Relaxed crystal structures

KAlGeO4 (I-4), relaxed in r2SCAN:
{"group": "I-4", "cell": {"a": 5.415, "c": 7.614}, "sites": [["Al", "2a", 0, 0, 0], ["Ge", "2c", 0, 0.5, 0.25], ["K", "2d", 0, 0.5, 0.75], ["O", "8g", 0.1017, 0.2535, 0.1217]]}

KNa3Al4Si4O16 (I-4), relaxed in r2SCAN:
{"group": "I-4", "cell": {"a": 7.197, "c": 15}, "sites": [["K", "2a", 0, 0, 0], ["Na", "2b", 0, 0, 0.5], ["Na", "2c", 0, 0.5, 0.25], ["Na", "2d", 0, 0.5, 0.75], ["Al", "4e", 0, 0, 0.2469], ["Al", "4f", 0, 0.5, 0.0003], ["Si", "8g", 0.2527, 0.2529, 0.1264], ["O", "8g", 0.1936, 0.0718, 0.1846], ["O", "8g", 0.1893, 0.074, 0.6895], ["O", "8g", 0.181, 0.5761, 0.432], ["O", "8g", 0.1926, 0.5737, 0.9369]]}

NaAlSiO4 (I-4), relaxed in PBEsol:
{"group": "I-4", "cell": {"a": 5.004, "c": 7.503}, "sites": [["Si", "2a", 0, 0, 0], ["Al", "2c", 0, 0.5, 0.25], ["Na", "2d", 0, 0.5, 0.75], ["O", "8g", 0.1307, 0.2353, 0.1226]]}

Na2GaAlSi2O8 (P-4), relaxed in r2SCAN:
{"group": "P-4", "cell": {"a": 4.944, "c": 7.627}, "sites": [["Al", "1a", 0, 0, 0], ["Ga", "1d", 0.5, 0.5, 0.5], ["Si", "2g", 0, 0.5, 0.2452], ["Na", "2g", 0, 0.5, 0.7586], ["O", "4h", 0.1344, 0.2617, 0.1262], ["O", "4h", 0.6438, 0.7653, 0.637]]}

K4Ga3AlSi4O16 (I-4), relaxed in PBEsol:
{"group": "I-4", "cell": {"a": 7.553, "c": 14.954}, "sites": [["Al", "2a", 0, 0, 0], ["Ga", "2b", 0, 0, 0.5], ["Ga", "2c", 0, 0.5, 0.25], ["Ga", "2d", 0, 0.5, 0.75], ["Si", "8g", 0.2471, 0.2493, 0.1239], ["K", "8g", 0.2521, 0.2505, 0.3755], ["O", "8g", 0.1767, 0.0857, 0.0621], ["O", "8g", 0.1906, 0.0812, 0.5633], ["O", "8g", 0.1899, 0.5809, 0.3131], ["O", "8g", 0.1851, 0.5833, 0.8162]]}

Na2GaAlSi2O8 (P-4), relaxed in r2SCAN:
{"group": "P-4", "cell": {"a": 5.01, "c": 7.496}, "sites": [["Al", "1a", 0, 0, 0], ["Ga", "1d", 0.5, 0.5, 0.5], ["Si", "2g", 0, 0.5, 0.2455], ["Na", "1b", 0, 0, 0.5], ["Na", "1c", 0.5, 0.5, 0], ["O", "4h", 0.1326, 0.2661, 0.1247], ["O", "4h", 0.6413, 0.7708, 0.6333]]}

Na2GaAlSi2O8 (P21), relaxed in r2SCAN:
{"group": "P2_1", "cell": {"a": 10.022, "b": 8.394, "c": 9.791, "beta": 118.9}, "sites": [["Na", "2a", 0.0391, 0.9947, 0.0515], ["Na", "2a", 0.0056, 0.9952, 0.4386], ["Na", "2a", 0.4511, 0.995, 1.015], ["Na", "2a", 0.5558, 1.0011, 0.5711], ["Al", "2a", 0.3308, 0.1901, 0.6866], ["Al", "2a", 0.0996, 0.6828, 0.3454], ["Ga", "2a", 0.2265, 0.6794, 0.9185], ["Ga", "2a", 0.6597, 0.6858, 0.7484], ["Si", "2a", 0.3303, 0.8012, 0.6839], ["Si", "2a", 0.1028, 0.3106, 0.3472], ["Si", "2a", 0.2233, 0.3129, 0.9165], ["Si", "2a", 0.6589, 0.3095, 0.7456], ["O", "2a", 0.3416, 0.9877, 0.7317], ["O", "2a", 0.0357, 0.4879, 0.3429], ["O", "2a", 0.2525, 0.4823, 1.0068], ["O", "2a", 0.668, 0.485, 0.6784], ["O", "2a", 0.1671, 0.7636, 0.5322], ["O", "2a", 0.3527, 0.695, 0.8335], ["O", "2a", 0.4645, 0.7556, 0.6433], ["O", "2a", 0.1599, 0.2315, 0.5181], ["O", "2a", 0.3405, 0.2923, 0.8474], ["O", "2a", 0.4857, 0.2435, 0.6613], ["O", "2a", 0.2413, 0.3287, 0.3083], ["O", "2a", 0.0467, 0.3112, 0.7787], ["O", "2a", 0.7258, 0.3326, 0.9332], ["O", "2a", 0.2375, 0.6844, 0.2866], ["O", "2a", 0.0222, 0.6884, 0.7805], ["O", "2a", 0.7514, 0.6696, 0.9609]]}
